Relaxed structures from a DFT study of these cases:
- Al on In's site near the interface of amorphous Al2O3 on amorphous In3GaZn2O8
- Al on In's site with added H near the interface of amorphous Al2O3 on amorphous In3GaZn2O8

They can include metastable forms and reference structures, such as a clean host or a free molecule. Learned potentials proposed many of the starting structures, and made any amorphous part.

A periodic cell (Al53Ga10HIn29O158Zn20, charge +1), relaxed in r2SCAN:
271
Lattice="11 0 0 0 11 0 0 0 26.1985" pbc="T T T"
O 0.366 10.138 0.237
In 8.323 3.475 0.34
O 7.547 9.445 0.264
In 2.563 3.784 0.598
O 5.592 7.134 0.629
Zn 6.877 0.193 0.796
Zn 3.56 0.39 0.77
O 9.293 5.146 1.015
Ga 5.766 5.245 1.057
In 3.516 7.464 1.11
In 9.394 9.127 1.138
O 6.005 3.179 1.164
O 1.363 7.783 1.202
O 3.881 5.229 1.419
In 0.132 6.076 1.433
Zn 0.068 2.566 1.579
O 9.214 2.242 1.774
O 3.285 9.726 1.752
O 3.307 2.083 1.92
Zn 1.349 9.726 1.983
O 1.063 4.083 2.277
O 5.869 0.124 2.45
O 0.906 0.907 2.549
O 9.456 7.486 2.462
O 8.844 10.527 2.631
Zn 8.48 5.701 2.688
In 5.33 2.135 2.802
O 6.558 5.64 2.771
O 3.986 7.298 3.18
Ga 10.365 0.248 3.37
Zn 4.124 5.211 3.41
Ga 2.399 1.59 3.501
Zn 8.846 2.751 3.578
In 4.323 9.509 3.557
O 0.615 6.579 3.675
O 0.222 9.548 3.669
O 7.128 1.971 4.024
O 9.448 4.519 4.047
O 4.723 3.566 4.187
Ga 10.194 7.72 4.176
O 6.187 8.981 4.246
In 7.259 10.76 4.156
O 3.681 0.462 4.299
In 0.668 4.49 4.323
Zn 2.383 7.157 4.34
In 6.439 6.929 4.57
O 9.914 1.422 4.673
O 2.686 5.312 4.845
O 1.732 2.599 4.887
O 8.549 7.172 5.1
O 3.026 8.778 5.237
Zn 1.25 9.511 5.358
H 9.757 9.88 5.37
In 6.296 3.029 5.63
O 6.862 5.076 5.697
O 8.868 10.076 5.701
O 10.823 8.189 5.939
Zn 4.532 0.511 6.071
In 8.974 5.021 6.095
O 6.615 0.417 6.219
In 3.104 3.895 6.224
O 0.132 4.889 6.32
O 5.223 7.01 6.308
In 8.954 1.111 6.543
Zn 1.1 1.574 6.498
O 4.541 2.396 6.57
O 8.091 3.052 6.801
O 1.28 10.658 6.862
In 8.799 8.327 7.046
Zn 0.428 6.616 7.062
In 3.989 8.368 7.153
Zn 5.842 5.522 7.344
O 10.548 1.892 7.542
O 2.099 2.791 7.713
O 9.372 6.4 7.718
O 4.593 10.37 7.654
O 1.831 7.787 7.84
O 7.098 8.97 8.046
O 4.17 4.7 8.062
Al 6.461 10.81 8.105
Ga 0.934 9.47 8.193
O 8.198 0.445 8.397
In 4 2.506 8.665
O 5.932 1.587 8.798
O 10.175 9.136 8.768
In 7.686 2.786 8.896
O 6.804 4.823 8.934
In 0.358 2.983 9.093
Zn 8.627 5.57 9.319
O 4.363 8.104 9.273
O 9.418 3.819 9.694
Zn 2.299 7.514 9.793
O 1.809 9.658 9.82
In 3.953 10.159 9.863
O 3.204 1.093 9.992
In 6.554 8.271 9.985
In 9.229 0.063 10.135
In 4.83 5.164 10.072
O 6.09 10.346 10.063
Ga 10.172 8.049 10.343
O 10.814 1.326 10.383
O 1.84 3.709 10.353
O 8.492 7.234 10.379
O 0.541 6.895 10.581
Zn 1.448 0.407 10.678
O 4.66 3.187 10.658
O 7.924 1.667 10.848
Zn 5.944 1.478 10.864
O 3.212 6.298 11.024
O 6.011 6.513 11.131
Ga 3.012 2.704 11.524
O 9.855 9.524 11.493
In 9.223 2.925 11.846
In 1.443 5.28 11.802
O 3.715 9.557 11.993
Zn 7.864 6.38 12.111
O 2.079 1.273 12.312
In 4.477 7.495 12.263
O 10.846 3.99 12.379
O 7.933 4.522 12.539
O 6.251 8.636 12.57
O 5.269 1.244 12.666
O 2.927 4.056 12.793
Zn 5.446 10.367 12.856
O 9.993 1.395 13.285
Ga 9.904 8.979 13.278
O 8.677 7.578 13.449
Ga 0.814 1.438 13.593
In 2.432 9.477 13.632
O 0.607 8.377 13.694
O 0.921 5.657 13.975
O 3.409 7.547 13.979
Al 10.947 4.227 14.104
Ga 5.862 2.089 14.165
O 5.667 3.929 14.208
Al 7.524 4.228 14.236
Zn 3.823 4.503 14.336
O 7.679 2.42 14.427
In 7.108 8.492 14.538
O 1.283 10.95 14.574
O 0.908 2.888 14.718
O 6.308 10.422 14.665
O 9.389 9.928 14.799
O 9.418 4.52 14.935
Al 0.737 7.083 14.908
In 9.114 1.086 15.2
O 7.263 5.719 15.312
O 3.039 9.39 15.703
O 10.189 7.249 15.813
Al 3.624 7.642 15.835
O 5.222 1.58 15.888
O 4.032 5.77 15.88
Al 8.959 5.957 15.91
O 5.604 7.688 15.916
O 1.902 6.887 16.189
Al 6.112 0.068 16.269
O 2.981 3.529 16.27
Al 9.747 8.953 16.28
Al 1.792 10.524 16.266
Al 5.757 5.854 16.362
Al 1.198 2.649 16.477
O 8.062 8.471 16.596
O 10.359 2.072 16.68
Al 2.357 5.199 16.679
O 7.793 0.407 16.775
O 2.019 1.147 16.879
Al 4.519 2.873 16.93
O 0.257 9.716 16.938
O 0.62 4.312 17.055
O 5.725 4.181 17.197
Al 9.76 3.571 17.434
O 5.474 9.858 17.386
O 8.868 5.146 17.482
Al 6.523 8.287 17.468
O 3.835 7.763 17.847
O 8.02 2.879 17.851
O 6.606 6.415 17.946
Al 7.25 4.461 18.099
O 2.566 10.262 18.214
Al 7.895 1.217 18.343
Al 4.069 9.415 18.343
O 4.189 2.027 18.426
O 2.527 5.317 18.434
Al 2.518 1.14 18.702
Al 0.807 9.622 18.677
O 1.405 2.578 18.83
Al 2.696 6.975 18.938
Al 1.097 4.381 19.084
O 6.453 0.603 19.185
O 10.163 3.501 19.229
O 1.307 8.002 19.165
O 6.81 8.565 19.231
O 10.135 9.098 19.302
O 9.306 0.886 19.374
O 0.017 5.75 19.497
O 0.763 0.21 19.578
Al 10.866 1.859 19.557
Al 7.197 6.834 19.672
Al 5.045 1.553 19.938
O 7.482 4.758 19.863
Al 10.649 7.448 19.934
Al 9.41 5.052 20.02
O 8.902 6.824 20.055
O 4.514 9.383 20.142
Al 6.365 10.005 20.296
Al 9.461 10.363 20.284
O 3.34 0.891 20.391
O 3.424 6.802 20.532
O 5.878 2.861 20.931
O 1.843 4.321 20.887
O 5.916 6.419 20.857
O 7.953 10.216 21.095
O 0.414 1.918 21.298
Al 6.101 4.67 21.291
Al 4.806 7.79 21.285
O 5.541 0.381 21.411
Al 0.925 0.202 21.474
Al 3.769 10.499 21.493
Al 2.94 5.512 21.622
O 0.141 7.441 21.65
O 2.057 9.844 21.573
O 9.758 4.686 21.733
O 10.387 10.416 21.767
O 6.152 8.788 21.968
Al 1.383 3.105 22.081
Al 6.424 1.724 22.249
O 4.355 4.59 22.197
Al 1.695 8.166 22.41
Al 0.146 5.773 22.563
O 3.623 8.287 22.59
O 8.118 2.161 22.688
Al 7.561 9.511 22.662
O 7.149 4.795 22.81
O 1.923 6.331 22.797
Al 8.709 3.891 22.913
O 2.774 2.403 22.979
O 0.69 4.077 23.315
O 3.943 10.907 23.327
O 0.979 0.429 23.466
Al 4.13 3.411 23.506
O 8.992 8.869 23.494
Al 10.461 9.999 23.462
O 7.029 10.987 23.644
O 5.574 2.379 23.681
Al 2.618 0.879 23.894
O 0.746 8.809 23.897
O 10.135 5.961 24.004
O 5.019 6.417 24.098
Al 8.349 1.229 24.229
Al 6.56 5.718 24.233
Al 4.123 7.87 24.214
Al 5.369 10.755 24.37
Al 9.304 7.384 24.489
O 9.789 0.291 24.595
O 9.275 3.509 24.564
O 7.588 7.062 24.841
O 5.369 9.055 24.83
Al 10.97 4.115 24.906
O 4.011 3.404 25.289
Al 0.47 0.718 25.376
O 2.813 8.05 25.371
O 2.298 0.768 25.583
Al 5.68 2.598 25.599
O 6.586 4.559 25.575
O 7.443 1.746 25.663
Al 1.02 8.455 25.663
O 5.16 0.751 25.836
O 0.345 2.47 25.824
Al 6.554 8.165 25.812
O 10.253 7.838 25.901
O 1.057 5.047 25.976

A periodic cell (Al53Ga10HIn29O158Zn20, charge +3), relaxed in HSE06:
271
Lattice="11 0 0 0 11 0 0 0 26.1985" pbc="T T T"
O 0.357 10.102 0.199
In 8.305 3.467 0.334
O 7.536 9.417 0.275
In 2.558 3.759 0.592
O 5.596 7.118 0.642
Zn 6.849 0.178 0.706
Zn 3.564 0.375 0.738
O 9.294 5.116 1.033
In 9.415 9.125 1.046
Ga 5.755 5.235 1.056
In 3.527 7.45 1.08
O 6.009 3.161 1.186
O 1.375 7.753 1.177
In 0.097 6.095 1.35
O 3.877 5.2 1.42
Zn 10.964 2.548 1.563
O 3.296 9.708 1.73
O 9.104 2.279 1.845
O 3.335 2.071 1.918
Zn 1.357 9.725 1.913
O 1.073 3.985 2.292
O 5.895 0.136 2.415
O 9.432 7.515 2.414
O 0.838 0.894 2.508
O 8.935 10.505 2.575
Zn 8.478 5.693 2.678
In 5.359 2.1 2.808
O 6.54 5.626 2.8
O 3.942 7.271 3.161
Ga 10.397 0.176 3.443
Ga 2.305 1.614 3.402
Zn 4.089 5.157 3.388
O 0.546 6.539 3.639
O 0.277 9.502 3.62
In 4.229 9.47 3.569
Zn 8.78 2.633 3.68
In 7.325 10.566 3.935
O 9.382 4.444 4.058
Ga 10.193 7.791 4.093
O 6.104 8.936 4.147
O 4.739 3.511 4.202
Zn 2.31 7.108 4.231
O 3.424 0.364 4.252
O 7.085 1.737 4.284
In 0.622 4.473 4.275
In 6.42 6.926 4.537
O 10.047 1.395 4.748
O 1.736 2.592 4.878
O 2.692 5.29 4.853
O 8.53 7.177 5.024
O 2.951 8.685 5.226
Zn 1.203 9.526 5.345
In 6.2 3.036 5.672
O 6.849 5.052 5.74
O 8.457 10.184 5.698
O 10.793 8.232 5.886
In 8.964 5.15 6.003
Zn 3.548 0.578 6.135
In 3.065 3.856 6.209
O 0.095 4.881 6.267
Zn 0.881 1.68 6.428
O 5.411 7.186 6.435
In 8.961 1.005 6.54
O 4.453 2.265 6.607
O 7.952 2.84 6.838
O 1.48 10.734 6.823
In 8.866 8.465 6.879
Zn 0.369 6.633 7.022
In 3.808 8.229 7.113
O 5.694 10.477 7.111
Zn 5.882 5.571 7.377
O 4.276 10.371 7.471
O 9.406 6.489 7.624
H 6.46 8.102 7.611
O 10.482 1.713 7.705
O 2.022 2.815 7.701
O 1.757 7.819 7.82
O 4.205 4.681 8.034
O 7.212 8.286 8.207
Ga 0.969 9.557 8.177
O 8.18 0.195 8.394
Al 6.463 0.093 8.594
In 3.94 2.55 8.71
O 10.209 9.222 8.747
In 7.752 2.978 8.919
O 5.975 1.758 8.962
O 6.83 4.915 8.97
In 0.352 3.047 9.103
Zn 8.678 5.723 9.243
O 4.254 8.128 9.203
O 9.492 3.955 9.611
Zn 2.281 7.535 9.789
O 1.75 9.711 9.841
O 3.261 1.011 9.879
In 3.898 10.069 9.986
In 9.368 0.132 10.066
In 4.8 5.237 10.061
O 6.039 10.239 10.073
In 6.671 8.244 10.29
O 1.848 3.794 10.351
Ga 10.219 8.139 10.351
O 10.853 1.436 10.456
O 8.586 7.239 10.493
O 0.555 6.954 10.586
Zn 1.516 0.524 10.673
O 4.583 3.272 10.693
O 7.993 1.76 10.759
Zn 6.001 1.871 11.049
O 3.22 6.344 11.026
O 6.004 6.463 11.211
O 9.855 9.594 11.492
Ga 2.953 2.894 11.618
In 1.41 5.383 11.838
In 9.298 2.876 11.915
O 3.721 9.536 12.059
Zn 8.025 6.293 12.193
O 2.13 1.392 12.305
In 4.491 7.45 12.337
O 10.885 3.997 12.389
O 6.268 8.668 12.503
O 7.96 4.445 12.556
O 5.357 1.273 12.718
O 2.927 4.229 12.848
Zn 5.449 10.39 12.886
O 10.053 1.402 13.331
Ga 9.911 9.031 13.293
O 8.666 7.642 13.45
Ga 0.879 1.458 13.633
O 0.597 8.397 13.719
In 2.44 9.425 13.695
O 0.846 5.719 13.943
O 3.429 7.524 14.018
Al 10.969 4.238 14.124
O 5.695 3.911 14.23
Ga 5.899 2.08 14.259
Al 7.554 4.205 14.273
Zn 3.853 4.482 14.427
O 7.717 2.401 14.456
In 7.115 8.492 14.569
O 1.366 10.967 14.572
O 0.952 2.918 14.739
O 6.284 10.392 14.687
O 9.406 9.954 14.82
O 9.428 4.523 14.929
Al 0.713 7.098 14.943
In 9.147 1.091 15.248
O 7.284 5.712 15.318
O 3.041 9.361 15.729
O 10.17 7.257 15.835
O 5.239 1.561 15.937
O 4.052 5.771 15.941
Al 8.971 5.938 15.937
Al 3.632 7.62 15.886
O 5.625 7.675 15.919
O 1.903 6.856 16.186
Al 6.126 0.041 16.304
O 3.014 3.531 16.283
Al 9.745 8.966 16.303
Al 1.821 10.522 16.295
Al 5.783 5.845 16.39
Al 1.215 2.652 16.514
O 8.055 8.5 16.598
O 10.38 2.08 16.682
Al 2.365 5.189 16.721
O 7.801 0.405 16.787
O 2.039 1.149 16.886
O 0.27 9.715 16.934
Al 4.536 2.867 16.974
O 0.638 4.313 17.063
O 5.753 4.167 17.209
O 5.479 9.833 17.402
Al 9.775 3.556 17.47
O 8.881 5.123 17.494
Al 6.533 8.275 17.489
O 8.042 2.863 17.872
O 3.833 7.752 17.859
O 6.629 6.409 17.951
Al 7.27 4.44 18.121
O 2.572 10.254 18.205
Al 7.899 1.204 18.365
Al 4.072 9.402 18.359
O 4.188 2.024 18.455
O 2.53 5.308 18.465
Al 2.521 1.129 18.718
Al 0.812 9.61 18.678
O 1.406 2.57 18.822
Al 2.698 6.966 18.96
Al 1.1 4.372 19.113
O 6.453 0.591 19.192
O 10.18 3.49 19.25
O 1.312 7.994 19.17
O 6.808 8.546 19.247
O 10.143 9.086 19.292
O 9.32 0.87 19.373
O 0.02 5.739 19.505
O 0.778 0.199 19.572
Al 10.876 1.843 19.567
Al 7.205 6.818 19.688
O 7.49 4.752 19.875
Al 10.655 7.437 19.938
Al 5.046 1.537 19.957
Al 9.417 5.049 20.034
O 8.91 6.815 20.058
O 4.516 9.372 20.148
Al 6.367 9.992 20.308
Al 9.468 10.346 20.28
O 3.343 0.87 20.397
O 3.432 6.79 20.545
O 5.873 2.856 20.939
O 1.845 4.309 20.9
O 5.923 6.407 20.869
O 7.961 10.203 21.091
O 0.434 1.895 21.298
Al 6.099 4.661 21.307
Al 4.815 7.78 21.284
O 5.545 0.376 21.421
Al 0.933 0.18 21.466
Al 3.769 10.48 21.496
Al 2.946 5.5 21.632
O 0.149 7.418 21.649
O 2.061 9.826 21.576
O 9.76 4.672 21.739
O 10.395 10.398 21.758
O 6.154 8.79 21.969
Al 1.389 3.087 22.086
O 4.357 4.584 22.218
Al 6.424 1.726 22.251
Al 1.698 8.145 22.4
Al 0.154 5.75 22.561
O 3.628 8.273 22.585
O 8.116 2.159 22.687
Al 7.569 9.506 22.657
O 7.147 4.784 22.823
O 1.925 6.315 22.803
Al 8.709 3.888 22.916
O 2.773 2.389 22.989
O 0.687 4.051 23.317
O 3.935 10.892 23.324
Al 10.464 9.981 23.449
O 0.973 0.409 23.471
Al 4.128 3.394 23.512
O 8.994 8.852 23.492
O 7.037 10.976 23.643
O 5.572 2.368 23.688
Al 2.612 0.863 23.89
O 0.747 8.789 23.882
O 10.134 5.928 23.997
O 5.035 6.422 24.13
Al 8.349 1.226 24.216
Al 6.563 5.702 24.243
Al 4.133 7.868 24.203
Al 5.372 10.745 24.339
Al 9.31 7.357 24.461
O 9.778 0.271 24.583
O 9.258 3.495 24.572
O 7.6 7.039 24.849
O 5.372 9.052 24.831
Al 10.957 4.076 24.897
Al 0.458 0.701 25.347
O 4.01 3.388 25.298
O 2.824 8.037 25.362
O 2.282 0.77 25.579
Al 5.677 2.588 25.595
O 6.575 4.548 25.598
Al 1.035 8.429 25.629
O 7.44 1.742 25.654
O 5.158 0.738 25.813
O 0.292 2.433 25.831
Al 6.549 8.139 25.799
O 10.276 7.786 25.878
O 1.041 4.989 25.99

A periodic cell (Al53Ga10HIn29O158Zn20, charge +1), relaxed in HSE06:
271
Lattice="11 0 0 0 11 0 0 0 26.1985" pbc="T T T"
O 0.342 10.067 0.224
O 7.549 9.459 0.277
In 8.269 3.507 0.409
O 5.549 7.185 0.646
In 2.59 3.746 0.679
Zn 6.918 0.219 0.793
Zn 3.595 0.344 0.766
O 9.256 5.163 1.039
Ga 5.757 5.301 1.064
In 3.479 7.469 1.107
In 9.398 9.098 1.104
O 6.008 3.187 1.173
O 1.33 7.714 1.155
O 3.882 5.223 1.437
In 0.112 6.015 1.405
Zn 0.061 2.378 1.655
O 9.181 2.264 1.768
O 3.281 9.687 1.769
O 3.318 2.017 1.953
Zn 1.339 9.734 1.962
O 1.056 3.959 2.29
O 9.488 7.485 2.428
O 5.908 0.112 2.464
O 8.91 10.488 2.631
O 0.88 0.776 2.659
Zn 8.489 5.716 2.729
In 5.38 2.102 2.798
O 6.547 5.681 2.788
O 3.948 7.279 3.175
Zn 4.157 5.172 3.424
Ga 2.391 1.511 3.521
Ga 10.348 0.051 3.622
Zn 8.883 2.673 3.602
O 0.607 6.486 3.627
In 4.299 9.454 3.578
O 0.308 9.414 3.674
O 7.158 1.903 4.068
O 9.431 4.481 4.06
Ga 10.252 7.73 4.124
O 4.767 3.509 4.183
O 6.16 8.946 4.237
In 7.307 10.677 4.18
O 3.634 0.363 4.342
In 0.655 4.433 4.315
Zn 2.348 7.097 4.305
In 6.488 6.936 4.602
O 10.029 1.463 4.719
O 1.761 2.564 4.902
O 2.717 5.273 4.865
O 8.593 7.144 5.035
O 3.038 8.669 5.285
Zn 1.267 9.459 5.4
O 8.925 10.122 5.535
In 6.311 2.974 5.64
O 6.823 5.064 5.709
O 10.92 8.072 5.911
Zn 4.509 0.493 6.085
In 8.971 5.029 6.068
In 3.081 3.831 6.212
O 6.546 0.429 6.279
O 0.125 4.832 6.315
In 8.96 1.008 6.523
Zn 1.04 1.559 6.505
O 5.519 7.243 6.54
O 4.539 2.395 6.601
O 8.109 3.012 6.793
In 8.982 8.451 6.848
O 1.339 10.634 6.876
Zn 0.429 6.553 7.083
In 3.911 8.338 7.199
Zn 5.848 5.511 7.359
H 6.502 8.249 7.379
O 10.516 1.779 7.624
O 2.079 2.783 7.729
O 9.356 6.454 7.65
O 4.581 10.339 7.684
O 1.841 7.77 7.887
O 7.123 8.803 7.933
O 4.167 4.73 8.059
Al 6.406 10.912 8.118
Ga 0.961 9.478 8.215
O 8.182 0.315 8.383
In 3.986 2.522 8.677
O 10.197 9.133 8.736
O 5.95 1.639 8.841
In 7.719 2.836 8.868
O 6.811 4.827 8.953
In 0.343 2.974 9.09
Zn 8.634 5.617 9.248
O 4.412 8.1 9.312
O 9.443 3.861 9.665
Zn 2.25 7.547 9.85
O 1.83 9.664 9.838
In 3.984 10.154 9.872
O 3.247 1.079 9.982
O 6.138 10.306 9.975
In 9.245 0.108 10.108
In 4.798 5.207 10.062
In 6.555 8.274 10.099
Ga 10.135 8.076 10.324
O 10.832 1.331 10.411
O 1.804 3.742 10.357
O 8.459 7.25 10.376
O 0.491 6.918 10.607
Zn 1.491 0.438 10.683
O 4.615 3.236 10.655
O 7.953 1.726 10.799
Zn 5.957 1.623 10.892
O 3.186 6.328 11.034
O 5.984 6.488 11.177
Ga 2.975 2.785 11.539
O 9.816 9.544 11.473
In 1.409 5.311 11.813
In 9.242 2.938 11.853
O 3.709 9.576 12.018
Zn 7.87 6.36 12.124
O 2.092 1.337 12.31
In 4.458 7.505 12.272
O 10.848 3.997 12.399
O 6.239 8.661 12.526
O 7.956 4.513 12.568
O 5.339 1.265 12.673
O 2.923 4.13 12.798
Zn 5.43 10.387 12.873
O 10.014 1.43 13.307
Ga 9.893 9 13.268
O 8.646 7.619 13.436
Ga 0.836 1.464 13.606
O 0.594 8.401 13.702
In 2.43 9.466 13.661
O 0.877 5.694 13.953
O 3.419 7.56 13.989
Al 10.95 4.239 14.124
Ga 5.884 2.096 14.196
O 5.679 3.929 14.223
Al 7.537 4.227 14.263
O 7.694 2.426 14.45
Zn 3.829 4.487 14.367
In 7.093 8.502 14.537
O 1.327 10.976 14.571
O 0.938 2.916 14.724
O 6.29 10.414 14.677
O 9.399 9.953 14.791
Al 0.723 7.099 14.913
O 9.427 4.525 14.968
In 9.131 1.104 15.21
O 7.274 5.722 15.324
O 3.033 9.386 15.715
O 10.177 7.268 15.813
O 5.234 1.583 15.904
O 4.038 5.783 15.899
Al 8.961 5.967 15.931
Al 3.62 7.641 15.85
O 5.611 7.69 15.911
O 1.899 6.879 16.176
Al 6.123 0.069 16.286
O 3.006 3.543 16.272
Al 9.744 8.976 16.272
Al 1.806 10.541 16.277
Al 5.763 5.861 16.372
Al 1.212 2.664 16.487
O 8.056 8.496 16.582
O 10.373 2.09 16.663
Al 2.364 5.206 16.698
O 7.803 0.424 16.77
O 2.035 1.165 16.882
Al 4.534 2.881 16.948
O 0.261 9.732 16.928
O 0.639 4.325 17.041
O 5.738 4.19 17.2
Al 9.772 3.583 17.422
O 5.476 9.855 17.386
O 8.88 5.16 17.5
Al 6.528 8.29 17.47
O 8.036 2.896 17.843
O 6.612 6.426 17.941
O 3.826 7.767 17.851
Al 7.259 4.471 18.105
O 2.571 10.278 18.203
Al 7.904 1.237 18.34
Al 4.066 9.419 18.34
O 4.202 2.051 18.445
O 2.527 5.327 18.449
Al 2.533 1.159 18.71
Al 0.81 9.638 18.67
O 1.417 2.594 18.824
Al 2.691 6.983 18.955
Al 1.092 4.393 19.093
O 6.456 0.628 19.162
O 10.189 3.514 19.202
O 1.31 8.023 19.16
O 6.796 8.565 19.231
O 10.139 9.115 19.283
O 9.321 0.903 19.355
O 0.02 5.775 19.456
O 0.772 0.222 19.571
Al 10.88 1.871 19.556
Al 7.191 6.835 19.68
O 7.48 4.782 19.859
Al 10.646 7.463 19.916
Al 5.066 1.582 19.965
Al 9.415 5.069 19.972
O 8.903 6.836 20.029
O 4.506 9.398 20.133
Al 6.358 10.024 20.28
Al 9.467 10.381 20.265
O 3.343 0.917 20.391
O 3.409 6.809 20.552
O 1.82 4.343 20.915
O 5.911 6.431 20.871
O 5.89 2.88 20.973
O 7.952 10.238 21.059
O 0.432 1.922 21.291
Al 6.114 4.681 21.332
Al 4.801 7.806 21.29
O 5.553 0.412 21.385
Al 0.933 0.207 21.473
Al 3.781 10.529 21.476
O 9.813 4.664 21.648
O 0.134 7.454 21.629
O 2.071 9.856 21.569
Al 2.921 5.53 21.657
O 10.389 10.428 21.748
O 6.135 8.836 21.957
Al 1.355 3.124 22.1
O 4.339 4.612 22.237
Al 6.482 1.727 22.304
Al 1.679 8.176 22.4
Al 0.086 5.78 22.534
O 3.602 8.272 22.593
Al 7.529 9.604 22.646
O 8.143 2.319 22.705
O 7.156 4.878 22.847
O 1.857 6.325 22.818
O 2.741 2.437 23.025
Al 8.8 4.122 22.998
O 0.611 4.06 23.349
O 3.964 10.938 23.294
O 0.991 0.433 23.448
Al 10.414 10.003 23.437
Al 4.121 3.422 23.536
O 8.938 8.913 23.474
O 7.014 0.105 23.57
O 5.563 2.404 23.704
O 9.789 5.909 23.776
Al 2.627 0.873 23.881
O 0.711 8.818 23.872
O 4.976 6.449 24.141
Al 4.112 7.918 24.223
Al 8.509 1.499 24.257
Al 6.521 5.769 24.26
Al 5.393 10.817 24.341
Al 9.213 7.398 24.427
O 9.803 0.321 24.571
O 9.324 3.371 24.619
O 5.36 9.114 24.82
O 7.523 7.122 24.861
Al 0.062 3.821 24.981
O 3.997 3.388 25.326
Al 0.507 0.597 25.354
O 2.792 8.069 25.366
O 2.328 0.625 25.558
Al 5.677 2.591 25.609
O 6.582 4.622 25.613
Al 0.989 8.418 25.633
O 7.448 1.79 25.664
O 5.179 0.76 25.842
O 10.229 7.784 25.813
Al 6.513 8.217 25.829
O 0.411 2.303 25.889
O 1.02 4.91 25.992
